Relaxed surfaces of CeReRuB6 (Imm2)

Miller indices refer to the conventional cell with roughly a = 3.2 Å, b = 6.5 Å, c = 8.5 Å. A slab's termination, or an adsorbate's site, needn't be the most stable one. Unless it was free, the lattice is the bulk crystal's, which may come from another functional.

A (121) slab (30 B, 5 Ce, 5 Re and 5 Ru atoms), relaxed in r2SCAN with the first 16 atoms held:
45
Lattice="5.6317 0 0 -0.083 7.2461 0 0 0 25.4192" pbc="T T F"
B 4 1.484 10.949
B 5.602 2.177 10.947
B 1.103 5.138 10.903
Re 5.516 7.084 10.861
B 2.711 2.011 12.243
B 1.13 1.289 12.282
Ru 1.111 3.611 12.376
B -0.047 5.558 12.357
Ce 2.858 6.423 12.73
B 0.263 0.034 13.13
Re 4.676 1.98 13.087
B 3.077 3.626 13.176
B 4.678 4.319 13.174
B 0.207 3.431 14.509
B 1.788 4.153 14.47
B 4.744 0.454 14.584
B 1.806 1.445 7.952
B 2.733 4.526 7.96
B 4.314 5.105 7.979
Ru 2.784 6.695 8.195
Ce 4.749 2.14 8.3
B 0.825 0.14 8.444
B 1.827 3.086 8.419
B 4.854 6.679 8.548
Re 0.724 5.055 8.746
Ru 2.043 1.435 10.139
B 0.863 3.404 10.098
B 1.973 6.41 10.141
B 3.567 7.115 10.08
Ce 3.793 4.246 10.583
Ru 0.164 5.787 14.618
Ce 2.018 1.361 14.891
Re 3.77 4.087 15.273
B 2.156 5.729 15.334
B 3.743 6.424 15.331
B 4.97 2.187 15.392
Ru 5.006 0.593 16.757
B 4.917 5.478 16.902
B 3.888 2.561 16.995
B 0.797 6.213 16.975
Ce 1.039 3.518 17.145
Re 2.875 6.176 17.292
B 1.435 0.534 17.47
B 2.997 1.13 17.49
B 3.885 4.204 17.532

A (110) slab (48 B, 8 Ce, 8 Re and 8 Ru atoms), relaxed in r2SCAN:
72
Lattice="7.3462 0 0 0 8.5378 0 0 0 27.1697" pbc="T T F"
Ce 0.061 0.024 7.942
B 4.484 8.515 8.376
B 0.758 4.255 8.46
B 5.073 1.552 8.604
B 1.356 2.637 8.632
B 1.38 5.878 8.633
B 5.067 6.976 8.651
Ru 2.976 1.34 9.251
Ru 6.678 5.635 9.291
Re 6.639 2.872 9.355
Re 2.959 7.184 9.356
B 4.472 2.687 9.824
B 4.518 5.844 9.851
B 0.875 1.631 10.02
B 0.8 6.937 9.985
B 1.362 0.012 10.247
B 5.044 4.267 10.174
Ce 2.405 4.258 10.581
Ce 5.986 8.534 10.816
B 3.155 0.016 11.128
B 6.823 4.273 11.128
B 3.649 1.661 11.346
B 0.03 2.631 11.41
B 0 5.909 11.37
B 3.704 6.902 11.419
Ru 1.553 1.345 12.144
Re 5.235 2.895 12.1
Ru 5.257 5.631 12.102
Re 1.563 7.17 12.121
B 6.797 1.653 12.931
B 3.076 2.643 12.856
B 3.122 5.914 12.885
B 6.76 6.909 12.915
B 3.644 4.269 13.13
B 7.328 0.001 13.192
Ce 4.487 0.015 13.609
Ce 0.87 4.284 13.56
B 1.713 0 14.04
B 5.375 4.27 13.978
B 5.907 5.922 14.239
B 2.235 1.645 14.284
B 5.943 2.64 14.255
B 2.281 6.911 14.313
Re 3.794 2.901 15.049
Ru 3.804 5.614 15.026
Ru 0.101 1.362 15.068
Re 0.123 7.164 15.07
B 5.358 1.64 15.799
B 1.653 2.633 15.751
B 1.708 5.93 15.824
B 5.327 6.899 15.759
B 5.88 0.004 16.041
B 2.202 4.285 16.042
Ce 6.717 4.265 16.353
Ce 2.952 8.526 16.588
B 3.996 4.281 16.923
B 0.314 8.536 16.996
B 4.482 5.9 17.149
B 4.557 2.668 17.185
B 0.839 1.575 17.319
B 0.885 6.956 17.346
Re 2.398 2.915 17.814
Re 6.064 7.141 17.815
Ru 6.026 1.366 17.879
Ru 2.382 5.609 17.919
B 3.977 1.609 18.537
B 0.291 2.707 18.518
B 4.002 6.906 18.538
B 0.284 5.821 18.566
B 4.599 8.524 18.71
B 0.873 4.246 18.794
Ce 5.296 4.293 19.228

A (112) slab (30 B, 5 Ce, 5 Re and 5 Ru atoms), relaxed in r2SCAN with the first 17 atoms held:
45
Lattice="5.6317 0 0 2.6867 6.7301 0 0 0 26.9728" pbc="T T F"
B 4.823 1.766 11.443
B 2.062 3.113 11.411
Ru 5.728 3.905 11.524
B 5.492 6.11 11.991
B 3.956 0.772 12.585
Re 3.66 3 13.056
B 1.696 3.842 13.128
B 4.586 5.148 13.121
Ce 1.003 1.065 13.484
B 5.746 3.715 13.84
B 2.985 5.062 13.808
Ru 6.651 5.854 13.921
B 3.729 1.329 14.388
B 4.879 2.721 14.982
B 2.823 0.367 15.519
Re 4.584 4.949 15.453
B 2.619 5.791 15.525
B 4.66 3.837 7.975
B 2.791 1.175 8.408
Re 4.53 5.866 8.455
B 8.226 6.725 8.467
Ce 1.855 3.787 8.615
B 1.126 1.236 8.791
B 6.578 6.607 8.904
Ru 4.738 2.022 9.04
B 4.585 4.169 9.673
B 5.733 5.591 10.219
Re 2.726 1.06 10.664
B 0.766 1.913 10.697
B 3.664 3.173 10.735
Ce 2.785 5.815 11.131
Ce 1.928 3.028 15.835
B 1.203 0.245 16.188
B 6.683 5.68 16.205
Ru 4.919 1.109 16.346
B 4.59 3.251 16.773
B 5.841 4.624 17.257
Re 2.833 0.054 17.828
B 3.723 2.205 18.111
B 0.852 0.878 18.322
Ce 2.81 5.054 18.31
B 2.072 2.092 18.499
Ru 5.769 2.989 18.502
B 4.818 0.907 18.572
B 5.615 4.966 18.94

A (130) slab (36 B, 6 Ce, 6 Re and 6 Ru atoms), relaxed in r2SCAN with the first 21 atoms held:
54
Lattice="7.2466 0 0 2.217 6.8991 0 0 0 26.0022" pbc="T T F"
Ce 0.856 0.619 10.942
B 3.656 0.651 11.425
B 1.753 3.309 11.466
B 6.036 4.401 11.76
B 2.982 2.175 11.942
Re 5.32 2.175 11.851
Ru 3.714 4.379 11.851
B 5.331 5.918 12.236
B 7.28 3.293 12.277
Ce 8.168 5.948 12.76
B 3.72 5.981 13.242
B 6.847 1.74 13.284
B 3.883 2.832 13.577
Re 3.168 0.606 13.669
Ru 1.561 2.81 13.669
B 0.829 0.606 13.76
B 5.128 1.724 14.095
B 3.179 4.349 14.053
Ce 6.015 4.379 14.577
B 4.694 0.171 15.101
B 1.568 4.412 15.06
B 8.038 3.586 7.931
B 5.842 6.183 7.9
B 7.202 5.233 8.011
B 0.589 0.427 8.165
Ru 5.685 0.43 8.444
B 7.345 2.076 8.443
Re 2.148 5.182 8.381
B 4.199 6.254 8.38
Ce 3.063 2.21 9.104
B 5.781 2.238 9.499
B 3.937 4.825 9.506
B 8.145 5.893 10.02
B 5.139 3.748 10.081
Re 7.416 3.666 10.065
Ru 5.885 5.95 10.052
B 5.266 0.574 10.465
B 2.167 4.8 10.474
B 1.724 1.268 15.394
Re 3.273 5.961 15.444
Ru 6.647 1.222 15.459
B 8.186 5.953 15.535
B 1.028 2.772 15.915
B 2.967 0.171 15.963
Ce 3.884 2.843 16.352
B 6.752 2.866 17.15
B 4.796 5.548 17.104
Re 8.431 4.465 17.164
Ru 6.824 6.637 17.171
B 6.226 4.54 17.36
B 9.036 6.599 17.485
B 6.145 1.301 17.635
B 3.117 5.44 17.656
Ce 1.524 1.156 18.026
